Relaxed point defects in AuAlO2 (R-3m)

Each is one defect in a periodic cell, named by the atoms that it adds and removes. Nearby atoms may have rearranged, and its site needn't be the most stable one. Unless it was free, the lattice is the bulk crystal's, which may come from another functional.

One O vacancy (Al18Au18O35, charge +2), relaxed in r2SCAN:
71
Lattice="-2.9001 -6.6974 6.1123 -7.2501 -0.8372 -6.1123 0 -8.3717 -6.1123" pbc="T T T"
Au -7.248 -9.205 -12.004
Al -5.663 -10.13 -9.083
Al -7.241 -7.384 -9.088
O -7.246 -10.798 -8.364
O -5.877 -8.425 -8.366
O -2.923 -8.38 -8.232
O -7.244 -5.797 -8.192
Au -8.672 -8.38 -6.153
Au -8.714 -13.417 -6.115
Au -7.253 -10.882 -6.144
Au -4.342 -10.89 -6.083
Au -5.808 -8.389 -6.146
Au -2.88 -8.374 -6.118
Au -4.362 -5.863 -6.127
Au -7.254 -5.846 -6.091
Au -5.813 -3.315 -6.102
O -8.72 -13.373 -4.002
O -5.811 -13.399 -4.012
O -7.251 -10.878 -3.991
O -4.367 -10.888 -3.986
O -1.479 -10.873 -4
O -8.679 -8.375 -4.03
O -5.802 -8.367 -3.993
O -2.904 -8.403 -4.003
O -7.253 -5.856 -4.007
O -4.34 -5.871 -4.02
O -1.421 -5.847 -4.011
O -2.891 -3.353 -4.008
O -5.772 -3.344 -4.009
Al -7.252 -14.236 -3.097
Al -2.93 -11.753 -3.056
Al -8.684 -11.675 -3.054
Al -5.815 -11.731 -3.052
Al -7.252 -9.197 -3.064
Al -4.393 -9.216 -3.052
Al -8.724 -6.704 -3.059
Al -5.802 -6.699 -3.058
Al -2.891 -6.711 -3.094
Al -7.254 -4.189 -3.087
Al -4.317 -4.223 -3.063
Al -1.446 -4.144 -3.053
Al -2.863 -1.675 -3.066
Al -1.582 -9.291 -2.971
O -1.367 -7.582 -2.246
O -7.271 -12.578 -2.113
O -4.366 -12.579 -2.094
O -5.815 -10.054 -2.097
O -2.955 -10.081 -2.073
O -8.697 -10.019 -2.09
O -7.254 -7.523 -2.106
O -4.326 -7.535 -2.12
O -2.863 -5.052 -2.126
O -8.698 -5.006 -2.118
O -5.795 -5.008 -2.126
O -4.286 -2.554 -2.083
O -1.436 -2.491 -2.105
Au -4.317 -12.588 0.009
Au -5.789 -10.065 -0.003
Au -2.894 -10.046 0.031
Au -7.28 -7.551 -0.002
Au -4.344 -7.531 -0.016
Au -5.81 -5.022 -0.012
Au -2.889 -5.015 -0.016
Au -1.437 -2.462 0.005
O -2.891 -10.028 2.122
O -7.25 -7.568 2.104
O -4.366 -7.541 2.08
O -2.91 -5 2.082
Al -4.34 -5.876 3.048
Al -2.89 -8.328 3.057
O -2.905 -6.684 3.935

One Al vacancy (Al17Au18O36, charge -3), loosely relaxed in r2SCAN:
71
Lattice="-2.9001 -6.6974 6.1123 -7.2501 -0.8372 -6.1123 0 -8.3717 -6.1123" pbc="T T T"
O -7.248 -9.209 -10.099
Al -5.8 -10.046 -9.169
Al -7.249 -7.536 -9.156
O -7.238 -10.876 -8.223
O -5.802 -8.391 -8.21
O -2.912 -8.384 -8.219
O -7.269 -5.889 -8.238
Au -8.7 -13.399 -6.112
Au -7.248 -10.896 -6.091
Au -4.342 -10.879 -6.117
Au -8.702 -8.366 -6.089
Au -5.782 -8.365 -6.087
Au -2.898 -8.371 -6.098
Au 0 -8.367 -6.11
Au -7.25 -5.868 -6.127
Au -4.345 -5.865 -6.099
Au -5.808 -3.352 -6.14
O -7.251 -11.11 -4.071
O -8.898 -8.257 -4.072
O -5.602 -8.254 -4.066
O -8.72 -13.434 -3.982
O -5.79 -13.429 -3.984
O -4.334 -10.887 -4.014
O -1.436 -10.87 -4.008
O -2.858 -8.363 -3.981
O -1.456 -5.868 -3.996
O -7.246 -5.833 -4.021
O -4.328 -5.83 -3.988
O -5.797 -3.328 -4.017
O -2.915 -3.346 -4.017
Al -7.251 -14.225 -3.053
Al -8.667 -11.667 -3.059
Al -5.834 -11.666 -3.055
Al -2.905 -11.717 -3.055
Al -4.416 -9.206 -3.054
Al -8.665 -6.75 -3.059
Al -5.831 -6.75 -3.054
Al -2.904 -6.701 -3.05
Al -7.248 -4.191 -3.059
Al -4.35 -4.184 -3.07
Al -1.443 -4.181 -3.064
Al -2.9 -1.674 -3.066
Al -1.447 -9.209 -3.049
O -7.253 -12.583 -2.091
O -4.338 -12.586 -2.121
O -2.862 -10.044 -2.128
O -4.326 -7.519 -2.092
O -1.433 -7.538 -2.096
O -8.708 -4.987 -2.128
O -5.779 -4.982 -2.131
O -2.892 -5.014 -2.119
O -4.351 -2.51 -2.128
O -1.491 -2.521 -2.133
O -8.897 -10.163 -2.047
O -5.601 -10.16 -2.042
O -7.247 -7.306 -2.044
Au -4.347 -12.561 -0.01
Au -5.791 -10.042 -0.025
Au -2.898 -10.046 -0.019
Au -7.244 -7.511 -0.02
Au -4.358 -7.526 0.015
Au -5.796 -5.023 0
Au -2.906 -5.021 0.009
Au -1.46 -2.51 -0.018
O -2.922 -10.061 2.088
O -7.261 -7.541 2.111
O -4.386 -7.536 2.126
O -2.91 -4.994 2.12
Al -2.832 -8.375 3.051
Al -4.343 -5.863 3.054
O -2.915 -6.695 4.012

One Al vacancy (Al17Au18O36, charge -2, atomic moments summing to 1 μB), loosely relaxed in r2SCAN:
71
Lattice="-2.9001 -6.6974 6.1123 -7.2501 -0.8372 -6.1123 0 -8.3717 -6.1123" pbc="T T T"
O -7.247 -9.212 -10.102
Al -5.8 -10.045 -9.169
Al -7.25 -7.536 -9.158
O -7.238 -10.872 -8.21
O -5.799 -8.388 -8.205
O -2.914 -8.381 -8.219
O -7.266 -5.891 -8.229
Au -10.14 -15.896 -6.109
Au -8.69 -13.399 -6.111
Au -7.247 -10.883 -6.087
Au -4.356 -10.891 -6.117
Au -8.701 -8.367 -6.086
Au -5.775 -8.375 -6.087
Au -2.895 -8.376 -6.1
Au -7.249 -5.859 -6.123
Au -4.345 -5.862 -6.102
Au -5.813 -3.345 -6.14
O -7.254 -11.113 -4.079
O -8.894 -8.261 -4.073
O -5.603 -8.256 -4.075
O -8.719 -13.435 -3.991
O -5.792 -13.428 -3.995
O -4.336 -10.884 -4.02
O -1.434 -10.872 -4.008
O -2.858 -8.362 -3.986
O -1.455 -5.867 -3.998
O -7.244 -5.842 -4.022
O -4.332 -5.827 -3.996
O -5.8 -3.33 -4.021
O -2.916 -3.345 -4.025
Al -7.25 -14.224 -3.057
Al -8.671 -11.665 -3.058
Al -5.83 -11.664 -3.056
Al -2.906 -11.717 -3.053
Al -4.413 -9.207 -3.055
Al -8.668 -6.752 -3.058
Al -5.828 -6.751 -3.054
Al -2.904 -6.7 -3.052
Al -7.249 -4.192 -3.057
Al -4.349 -4.182 -3.068
Al -1.444 -4.181 -3.063
Al -2.899 -1.674 -3.066
Al -1.449 -9.208 -3.049
O -7.254 -12.573 -2.09
O -4.339 -12.585 -2.118
O -2.862 -10.044 -2.122
O -4.33 -7.52 -2.092
O -1.433 -7.537 -2.09
O -8.706 -4.988 -2.118
O -5.78 -4.979 -2.123
O -2.894 -5.014 -2.115
O -4.352 -2.506 -2.124
O -1.491 -2.52 -2.128
O -8.896 -10.159 -2.038
O -5.605 -10.155 -2.04
O -7.245 -7.303 -2.034
Au -4.35 -12.56 -0.01
Au -5.799 -10.049 -0.028
Au -2.895 -10.044 -0.016
Au -7.242 -7.535 -0.026
Au -4.36 -7.536 0.013
Au -5.803 -5.019 -0.001
Au -2.906 -5.02 0.01
Au -1.456 -2.504 -0.015
O -2.918 -10.06 2.089
O -7.261 -7.543 2.097
O -4.386 -7.535 2.12
O -2.908 -4.994 2.118
Al -2.836 -8.373 3.052
Al -4.342 -5.862 3.053
O -2.912 -6.696 4.018

One Au vacancy (Al18Au17O36, charge -1), relaxed in r2SCAN:
71
Lattice="-2.9001 -6.6974 6.1123 -7.2501 -0.8372 -6.1123 0 -8.3717 -6.1123" pbc="T T T"
O -7.245 -9.208 -10.064
Al -5.834 -10.027 -9.202
Al -7.244 -7.576 -9.201
O -7.244 -10.917 -8.21
O -5.767 -8.359 -8.209
O -2.886 -8.382 -8.224
O -7.247 -5.872 -8.24
Au -8.725 -13.443 -6.114
Au -7.245 -10.897 -6.108
Au -4.338 -10.878 -6.127
Au -8.697 -8.373 -6.116
Au -5.788 -8.367 -6.109
Au -2.842 -8.372 -6.12
Au -7.249 -5.854 -6.114
Au -4.345 -5.861 -6.114
Au -5.823 -3.313 -6.115
O -8.691 -13.4 -4.005
O -5.786 -13.401 -3.983
O -7.244 -10.891 -3.992
O -4.347 -10.882 -4
O -1.437 -10.88 -4.009
O -8.669 -8.392 -4.019
O -5.794 -8.375 -3.995
O -2.89 -8.365 -4.014
O -7.259 -5.87 -3.988
O -4.353 -5.86 -4.002
O -1.448 -5.865 -4.014
O -5.808 -3.351 -4.013
O -2.898 -3.354 -4.006
Al -7.239 -14.234 -3.051
Al -8.703 -11.724 -3.057
Al -5.787 -11.729 -3.054
Al -2.889 -11.715 -3.066
Al -7.246 -9.215 -3.058
Al -4.334 -9.21 -3.064
Al -1.407 -9.189 -3.09
Al -5.807 -6.701 -3.056
Al -2.896 -6.696 -3.062
Al -7.253 -4.195 -3.054
Al -4.354 -4.181 -3.067
Al -1.439 -4.186 -3.063
Al -2.903 -1.676 -3.069
Al -8.734 -6.722 -3.03
O -7.243 -12.556 -2.114
O -4.334 -12.559 -2.107
O -5.788 -10.05 -2.118
O -8.693 -10.046 -2.106
O -2.883 -10.04 -2.132
O -7.251 -7.546 -2.106
O -4.348 -7.535 -2.125
O -1.472 -7.518 -2.101
O -8.705 -5.03 -2.111
O -5.795 -5.029 -2.121
O -2.898 -5.02 -2.128
O -4.355 -2.51 -2.137
O -1.451 -2.51 -2.115
Au -4.32 -12.598 -0.005
Au -2.894 -10.056 -0.006
Au -5.798 -10.05 -0.006
Au -7.301 -7.538 -0.001
Au -4.355 -7.542 -0.011
Au -5.805 -5.032 0.007
Au -2.898 -5.013 -0.013
Au -1.417 -2.469 -0.006
O -2.895 -10.038 2.12
O -4.375 -7.551 2.089
O -7.256 -7.529 2.104
O -2.898 -4.993 2.09
Al -2.898 -8.335 3.081
Al -4.308 -5.883 3.082
O -2.896 -6.702 3.944

One interstitial O atom (Al18Au18O37, charge -2), loosely relaxed in r2SCAN:
73
Lattice="-2.9001 -6.6974 6.1123 -7.2501 -0.8372 -6.1123 0 -8.3717 -6.1123" pbc="T T T"
O -7.265 -9.22 -10.069
Al -7.269 -7.542 -9.158
Al -5.797 -10.051 -9.094
O -7.293 -10.887 -8.211
O -5.839 -8.356 -8.211
O -7.234 -5.903 -8.215
O -2.948 -8.135 -8.102
Au -5.804 -8.405 -6.151
Au -8.749 -13.324 -6.095
Au -7.279 -10.914 -6.13
Au -4.365 -10.889 -6.102
Au -8.598 -8.381 -6.09
Au -2.917 -8.385 -6.102
Au -4.418 -5.961 -6.115
Au -7.233 -5.844 -6.111
Au -5.731 -3.325 -6.093
Au -0.042 -8.371 -6.044
O -7.306 -10.909 -4.059
O -5.836 -8.361 -4.107
O -8.729 -13.394 -3.989
O -5.797 -13.39 -3.983
O -4.299 -10.91 -4.031
O -1.455 -10.874 -3.963
O -8.731 -8.37 -3.981
O -2.867 -8.415 -4.026
O -1.469 -5.876 -3.959
O -7.257 -5.817 -4.009
O -4.356 -5.81 -4.003
O -5.802 -3.331 -3.976
O -4.421 -0.79 -3.928
O -2.898 -3.41 -3.763
Al -8.725 -11.711 -3.067
Al -5.812 -11.706 -3.094
Al -7.251 -9.206 -3.106
Al -4.367 -9.211 -3.105
Al -5.795 -6.701 -3.097
Al -2.93 -6.715 -3.058
Al -7.253 -14.219 -2.993
Al -2.898 -11.711 -3.022
Al -1.468 -9.213 -3.03
Al -8.69 -6.689 -3.045
Al -7.241 -4.177 -3.043
Al -4.347 -4.165 -2.945
Al -1.462 -4.17 -2.926
O -5.809 -10.037 -2.312
O -4.379 -7.565 -2.297
O -7.238 -7.526 -2.217
O -7.286 -12.518 -2.133
O -4.343 -12.518 -2.087
O -8.641 -10.044 -2.112
O -2.924 -10.036 -2.098
O -1.46 -7.553 -2.103
O -5.82 -5.054 -2.104
O -8.688 -4.995 -2.095
O -2.901 -5.095 -2.026
O -4.556 -2.591 -1.995
O -1.2 -2.652 -1.916
Au -5.854 -10.483 -0.096
Au -7.498 -7.366 -0.096
Au -3.974 -7.22 -0.066
Au -4.324 -12.632 0.039
Au -2.977 -9.978 0.034
Au -5.797 -5.059 0.017
Au -2.822 -4.907 0.074
Au -1.395 -2.487 0.076
O -5.618 -8.442 0.359
O -2.935 -10.035 2.149
Al -5.77 -8.379 2.097
O -2.891 -5.009 2.18
O -4.296 -7.495 2.384
Al -2.912 -8.37 3.189
Al -4.367 -5.866 3.188
O -2.831 -6.646 4.101

One interstitial O atom (Al18Au18O37, charge -1, atomic moments summing to 1 μB), loosely relaxed in r2SCAN:
73
Lattice="-2.9001 -6.6974 6.1123 -7.2501 -0.8372 -6.1123 0 -8.3717 -6.1123" pbc="T T T"
O -7.272 -9.209 -10.084
Al -7.265 -7.535 -9.152
Al -5.804 -10.039 -9.129
O -7.263 -10.884 -8.221
O -5.846 -8.35 -8.183
O -2.907 -8.329 -8.24
O -7.259 -5.856 -8.212
Au -8.736 -13.338 -6.101
Au -7.261 -10.898 -6.117
Au -4.354 -10.885 -6.143
Au -8.631 -8.37 -6.101
Au -5.808 -8.389 -6.1
Au -2.908 -8.393 -6.147
Au -0.029 -8.36 -6.071
Au -4.398 -5.936 -6.107
Au -7.247 -5.833 -6.103
Au -5.783 -3.337 -6.098
O -8.731 -13.381 -3.979
O -5.8 -13.378 -3.996
O -7.277 -10.888 -4.017
O -4.334 -10.89 -4.026
O -1.447 -10.868 -4.01
O -8.69 -8.363 -3.983
O -5.804 -8.374 -4.015
O -2.898 -8.386 -4.02
O -4.369 -5.87 -3.981
O -1.458 -5.885 -3.976
O -7.247 -5.836 -3.999
O -5.809 -3.347 -3.99
O -2.924 -3.52 -3.895
O -4.467 -0.766 -3.943
Al -8.717 -11.714 -3.064
Al -5.807 -11.712 -3.082
Al -2.892 -11.702 -3.057
Al -7.248 -9.206 -3.059
Al -4.357 -9.214 -3.067
Al -1.46 -9.209 -3.059
Al -5.799 -6.703 -3.051
Al -2.916 -6.716 -3.053
Al -7.25 -4.174 -3.062
Al -7.264 -14.226 -3.024
Al -8.685 -6.68 -3.04
Al -4.361 -4.201 -2.994
Al -1.463 -4.196 -3.008
O -5.805 -10.061 -2.188
O -4.35 -7.551 -2.158
O -7.246 -7.521 -2.159
O -7.267 -12.55 -2.124
O -4.347 -12.534 -2.105
O -8.688 -10.046 -2.106
O -2.908 -10.041 -2.115
O -1.459 -7.55 -2.105
O -8.691 -4.987 -2.112
O -5.813 -5.033 -2.096
O -4.389 -2.525 -2.118
O -1.428 -2.511 -2.139
O -2.899 -5.081 -2.048
Au -4.33 -12.637 0.015
Au -5.84 -10.39 -0.017
Au -2.927 -10.023 0.007
Au -7.445 -7.404 -0.035
Au -4.081 -7.327 -0.001
Au -5.803 -5.025 0.014
Au -2.848 -4.954 0.04
Au -1.445 -2.487 -0.034
O -5.653 -8.459 0.683
O -2.911 -10.037 2.117
O -2.877 -4.989 2.147
O -4.205 -7.415 2.207
Al -5.776 -8.379 2.638
Al -2.887 -8.351 3.103
Al -4.339 -5.834 3.119
O -2.852 -6.655 4.063

One interstitial Al atom (Al19Au18O36, charge +3), loosely relaxed in r2SCAN:
73
Lattice="-2.9001 -6.6974 6.1123 -7.2501 -0.8372 -6.1123 0 -8.3717 -6.1123" pbc="T T T"
O -7.24 -9.217 -10.119
Al -5.815 -10.051 -9.158
Al -7.247 -7.536 -9.196
O -5.782 -8.375 -8.264
O -7.243 -10.884 -8.21
O -7.232 -5.869 -8.247
O -2.91 -8.3 -8.112
Au -5.799 -8.381 -6.181
Au -4.369 -5.872 -6.159
Au -8.729 -13.357 -6.122
Au -7.268 -10.903 -6.137
Au -8.658 -8.363 -6.143
Au -0.04 -8.377 -6.11
Au -7.235 -5.841 -6.148
Au -5.768 -3.332 -6.111
Au -4.386 -10.918 -6.037
Au -2.902 -8.356 -6.037
O -7.276 -10.908 -4.063
O -8.75 -8.382 -4.055
O -5.806 -8.377 -4.119
O -7.262 -5.813 -4.052
O -4.342 -5.808 -4.062
O -8.699 -13.401 -4.034
O -5.793 -13.439 -4.011
O -4.328 -10.908 -3.99
O -2.869 -8.392 -3.998
O -1.451 -5.843 -4.029
O -5.772 -3.324 -3.99
O -1.457 -10.876 -3.938
O -2.893 -3.22 -3.923
Al -7.259 -9.212 -3.161
Al -5.807 -6.689 -3.17
Al -7.255 -14.211 -3.057
Al -8.701 -11.72 -3.077
Al -5.806 -11.726 -3.103
Al -4.354 -9.208 -3.117
Al -8.707 -6.693 -3.125
Al -2.899 -6.686 -3.116
Al -2.899 -11.723 -3.018
Al -1.448 -9.206 -3.024
Al -7.251 -4.189 -3.042
Al -4.366 -4.194 -3.043
Al -1.431 -4.201 -3.033
Al -2.878 -1.675 -2.414
O -7.239 -7.544 -2.277
O -4.38 -7.528 -2.278
O -5.818 -10.025 -2.246
O -4.362 -12.554 -2.101
O -7.247 -12.548 -2.146
O -8.674 -10.044 -2.129
O -2.922 -10.032 -2.076
O -1.445 -7.518 -2.129
O -8.697 -5.042 -2.102
O -5.801 -5.045 -2.119
O -2.901 -5.011 -2.142
O -1.38 -2.559 -1.978
O -4.397 -2.541 -2.007
Au -5.812 -10.248 -0.168
Au -7.442 -7.42 -0.2
Au -4.133 -7.414 -0.196
Au -4.341 -12.581 -0.005
Au -2.935 -10.019 0.02
Au -5.792 -5.066 -0.006
Au -2.872 -4.988 -0.006
Au -1.409 -2.526 0.117
Al -5.781 -8.338 1.261
O -2.94 -10.024 2.115
O -2.917 -5.027 2.112
O -7.153 -7.582 2.18
O -4.46 -7.594 2.243
Al -2.879 -8.38 3.089
Al -4.342 -5.841 3.089
O -2.899 -6.708 3.994

One interstitial Al atom (Al19Au18O36, charge +2, atomic moments summing to 0.9 μB), loosely relaxed in r2SCAN:
73
Lattice="-2.9001 -6.6974 6.1123 -7.2501 -0.8372 -6.1123 0 -8.3717 -6.1123" pbc="T T T"
O -7.23 -9.214 -10.116
Al -7.254 -7.532 -9.203
Al -5.802 -10.043 -9.138
O -5.81 -8.353 -8.259
O -7.237 -5.871 -8.256
O -7.244 -10.879 -8.214
O -2.905 -8.27 -8.056
Au -7.276 -10.909 -6.153
Au -5.806 -8.367 -6.208
Au -7.234 -5.836 -6.167
Au -4.352 -5.825 -6.17
Au -10.141 -15.9 -6.103
Au -8.703 -13.393 -6.124
Au -5.748 -3.308 -6.116
Au -4.386 -10.936 -6.017
Au -2.886 -8.335 -6.019
O -5.799 -8.379 -4.183
O -7.298 -10.926 -4.094
O -8.791 -8.393 -4.088
O -7.262 -5.785 -4.085
O -4.332 -5.776 -4.085
O -8.697 -13.409 -4.035
O -5.79 -13.446 -3.99
O -4.302 -10.928 -3.996
O -2.847 -8.404 -4.004
O -1.458 -5.835 -4.024
O -5.76 -3.307 -3.973
O -1.449 -10.879 -3.926
O -2.896 -3.193 -3.791
O -4.226 -0.899 -3.79
Al -7.267 -9.213 -3.218
Al -4.357 -9.21 -3.154
Al -5.806 -6.686 -3.222
Al -8.711 -11.717 -3.088
Al -5.808 -11.727 -3.118
Al -8.702 -6.697 -3.146
Al -2.906 -6.687 -3.123
Al -7.251 -14.215 -3.036
Al -2.89 -11.728 -3.009
Al -1.443 -9.208 -3.024
Al -7.236 -4.185 -3.048
Al -4.359 -4.184 -3.023
Al -1.45 -4.19 -3.008
O -7.239 -7.547 -2.39
O -4.386 -7.526 -2.361
Al -2.887 -1.67 -2.359
O -5.826 -10.025 -2.347
O -7.254 -12.535 -2.153
O -8.671 -10.04 -2.154
O -4.356 -12.545 -2.093
O -2.92 -10.033 -2.086
O -1.451 -7.52 -2.141
O -5.802 -5.054 -2.138
O -8.682 -5.047 -2.107
O -2.908 -5.044 -2.12
O -4.422 -2.554 -1.946
O -1.367 -2.564 -1.922
Au -7.345 -7.47 -0.262
Au -5.8 -10.153 -0.221
Au -4.233 -7.491 -0.231
Au -1.447 -7.537 -0.052
Au -4.346 -12.543 0.002
Au -2.941 -10.037 0.019
Au -5.796 -5.086 -0.007
Au -2.893 -5.03 0.007
Au -1.397 -2.533 0.144
Al -5.803 -8.346 1.349
O -2.961 -10.026 2.127
O -2.922 -5.035 2.123
O -4.483 -7.604 2.349
Al -2.894 -8.378 3.103
Al -4.342 -5.849 3.116
O -2.87 -6.697 4.01

One interstitial Au atom (Al18Au19O36, charge +1), loosely relaxed in r2SCAN:
73
Lattice="-2.9001 -6.6974 6.1123 -7.2501 -0.8372 -6.1123 0 -8.3717 -6.1123" pbc="T T T"
O -7.241 -9.207 -10.094
Al -7.254 -7.54 -9.185
Al -5.786 -10.037 -8.965
O -7.269 -5.887 -8.268
O -7.282 -10.857 -8.159
O -5.832 -8.334 -8.164
O -2.832 -8.339 -8.143
Au -6.155 -3.982 -6.46
Au -8.717 -13.344 -6.094
Au -7.249 -10.863 -6.097
Au -5.775 -8.399 -6.102
Au -2.857 -8.343 -6.074
Au -7.391 -6.13 -6.116
Au -4.327 -5.914 -6.089
Au -4.269 -10.805 -6.027
O -8.746 -8.369 -4.119
O -8.68 -13.41 -4
O -7.191 -10.929 -4.036
O -4.319 -10.889 -3.953
O -1.432 -10.878 -3.973
O -5.746 -8.421 -4.042
O -2.894 -8.384 -3.993
O -4.348 -5.873 -3.996
O -1.469 -5.881 -4.014
O -7.249 -5.835 -4.014
O -2.911 -3.354 -3.971
O -5.763 -13.378 -3.924
O -5.787 -3.355 -3.789
O -4.306 -0.81 -3.772
Al -8.7 -11.733 -3.128
Al -7.24 -9.237 -3.147
Al -1.44 -9.208 -3.059
Al -8.697 -6.711 -3.115
Al -5.798 -6.72 -3.118
Al -2.907 -6.712 -3.053
Al -1.46 -4.201 -3.064
Al -7.225 -14.217 -3.005
Al -5.775 -11.727 -3.013
Al -2.872 -11.722 -3.029
Al -4.335 -9.221 -3.034
Al -7.239 -4.192 -3.026
Al -4.344 -4.206 -2.985
Al -2.869 -1.664 -2.972
O -8.688 -10.037 -2.342
O -7.272 -7.602 -2.333
O -7.252 -12.55 -2.092
O -4.309 -12.548 -2.066
O -5.796 -10.056 -2.109
O -2.883 -10.044 -2.099
O -4.351 -7.553 -2.115
O -1.459 -7.544 -2.13
O -5.787 -5.06 -2.076
O -8.682 -5.028 -2.097
O -2.89 -5.049 -2.103
O -1.418 -2.528 -2.106
O -4.29 -2.523 -1.989
Au -6.885 -6.872 -0.392
Au -1.509 -7.618 -0.062
Au -2.905 -15.046 -0.018
Au -4.337 -12.566 0.017
Au -5.746 -10.102 -0.006
Au -2.915 -10.077 -0.023
Au -4.322 -7.55 0.025
Au -2.891 -5.028 0.009
Au -1.47 -2.504 0.031
Au -5.631 -4.745 0.086
Au -7.93 -8.785 0.729
O -2.949 -10.088 2.053
O -4.358 -7.527 2.135
O -2.896 -5.009 2.126
Al -2.898 -8.378 2.99
Al -4.321 -5.855 3.092
O -2.863 -6.711 3.987

One interstitial Au atom (Al18Au19O36, charge +2, atomic moments summing to 1 μB), loosely relaxed in r2SCAN:
73
Lattice="-2.9001 -6.6974 6.1123 -7.2501 -0.8372 -6.1123 0 -8.3717 -6.1123" pbc="T T T"
O -7.242 -9.207 -10.099
Al -7.254 -7.544 -9.188
Al -5.789 -10.035 -8.948
O -7.269 -5.895 -8.258
O -7.284 -10.86 -8.158
O -5.832 -8.332 -8.161
O -2.832 -8.34 -8.151
Au -6.166 -3.982 -6.431
Au -8.701 -13.347 -6.102
Au -7.252 -10.861 -6.094
Au -5.781 -8.399 -6.097
Au -2.867 -8.337 -6.077
Au -7.392 -6.12 -6.133
Au -4.337 -5.914 -6.093
Au -4.265 -10.812 -6.023
O -8.744 -8.372 -4.116
O -8.682 -13.408 -4.01
O -7.192 -10.925 -4.035
O -4.317 -10.887 -3.959
O -1.431 -10.879 -3.987
O -5.746 -8.421 -4.038
O -2.894 -8.382 -3.994
O -4.35 -5.874 -4.002
O -1.466 -5.881 -4.017
O -7.247 -5.838 -4.033
O -2.91 -3.351 -3.974
O -5.765 -13.374 -3.945
O -5.778 -3.346 -3.792
O -4.313 -0.82 -3.776
Al -8.695 -11.731 -3.13
Al -7.239 -9.236 -3.136
Al -1.441 -9.207 -3.058
Al -8.697 -6.712 -3.114
Al -5.799 -6.723 -3.125
Al -2.904 -6.711 -3.054
Al -1.46 -4.204 -3.066
Al -7.227 -14.218 -3.01
Al -5.775 -11.725 -3.016
Al -2.875 -11.724 -3.03
Al -4.334 -9.221 -3.034
Al -7.24 -4.187 -3.032
Al -4.338 -4.205 -2.984
Al -2.869 -1.665 -2.971
O -8.69 -10.043 -2.327
O -7.27 -7.59 -2.323
O -7.251 -12.553 -2.09
O -4.313 -12.55 -2.068
O -5.794 -10.057 -2.101
O -2.882 -10.047 -2.097
O -4.35 -7.55 -2.104
O -1.459 -7.545 -2.121
O -5.79 -5.053 -2.079
O -8.677 -5.027 -2.098
O -2.89 -5.049 -2.101
O -1.419 -2.528 -2.096
O -4.289 -2.523 -1.978
Au -6.86 -6.884 -0.359
Au -1.514 -7.612 -0.054
Au -2.904 -15.036 -0.018
Au -4.338 -12.569 0.014
Au -5.754 -10.108 -0.003
Au -2.91 -10.084 -0.02
Au -4.313 -7.567 0.02
Au -2.892 -5.028 0.009
Au -1.473 -2.486 0.026
Au -5.63 -4.747 0.061
Au -7.937 -8.781 0.733
O -2.949 -10.089 2.056
O -4.356 -7.529 2.121
O -2.894 -5.011 2.122
Al -2.895 -8.38 2.994
Al -4.322 -5.853 3.086
O -2.867 -6.712 3.99

O in place of one Al atom (Al17Au18O37, charge -3), loosely relaxed in r2SCAN:
72
Lattice="-2.9001 -6.6974 6.1123 -7.2501 -0.8372 -6.1123 0 -8.3717 -6.1123" pbc="T T T"
O -7.243 -9.162 -10.122
Al -5.796 -10.014 -9.194
Al -7.258 -7.516 -9.153
O -7.247 -10.851 -8.326
O -5.807 -8.36 -8.219
O -2.932 -8.366 -8.204
O -7.32 -5.896 -8.195
Au -7.139 -10.909 -6.32
Au -8.681 -13.363 -6.09
Au -4.305 -10.868 -6.095
Au -8.699 -8.379 -6.073
Au -5.771 -8.351 -6.082
Au -2.901 -8.351 -6.093
Au -7.262 -5.885 -6.095
Au -4.346 -5.844 -6.097
Au -5.848 -3.331 -6.065
O -6.764 -11.212 -4.413
O -5.58 -8.263 -4.059
O -8.978 -8.22 -4.071
O -5.755 -13.459 -3.967
O -8.72 -13.345 -3.953
O -4.227 -10.874 -3.985
O -1.418 -10.87 -4.024
O -2.849 -8.348 -3.977
O -1.471 -5.85 -3.974
O -7.242 -5.842 -4.011
O -4.332 -5.829 -3.977
O -5.781 -3.325 -4.001
O -2.96 -3.337 -4.011
O -7.688 -10.435 -3.596
Al -7.251 -14.188 -3.053
Al -1.446 -9.189 -3.076
Al -7.24 -4.197 -3.079
Al -2.942 -1.659 -3.051
Al -5.722 -11.693 -2.992
Al -2.86 -11.706 -3.039
Al -4.379 -9.208 -3.047
Al -5.827 -6.762 -3.048
Al -8.674 -6.749 -3.049
Al -2.91 -6.694 -3.034
Al -4.367 -4.18 -3.05
Al -1.505 -4.164 -3.045
Al -8.796 -11.643 -2.896
O -4.302 -12.593 -2.093
O -7.238 -12.53 -2.119
O -2.806 -10.033 -2.096
O -4.321 -7.523 -2.081
O -1.427 -7.535 -2.091
O -7.253 -7.329 -2.052
O -8.684 -4.983 -2.119
O -5.789 -4.986 -2.124
O -2.919 -5.014 -2.097
O -4.382 -2.49 -2.122
O -1.584 -2.513 -2.109
O -5.52 -10.178 -2.017
O -9.141 -10.147 -1.896
Au -2.908 -15.037 -0.004
Au -4.338 -12.54 0.018
Au -5.791 -10.034 -0.014
Au -2.863 -10.034 0.026
Au -7.25 -7.512 -0.029
Au -4.354 -7.546 0.026
Au -5.773 -5.046 0.014
Au -2.899 -5.026 0.03
Au -1.471 -2.502 -0.017
O -3.016 -10.048 2.131
O -7.275 -7.509 2.104
O -4.42 -7.538 2.141
O -2.903 -4.981 2.136
Al -2.9 -8.356 3.054
Al -4.335 -5.868 3.065
O -2.93 -6.678 4.025
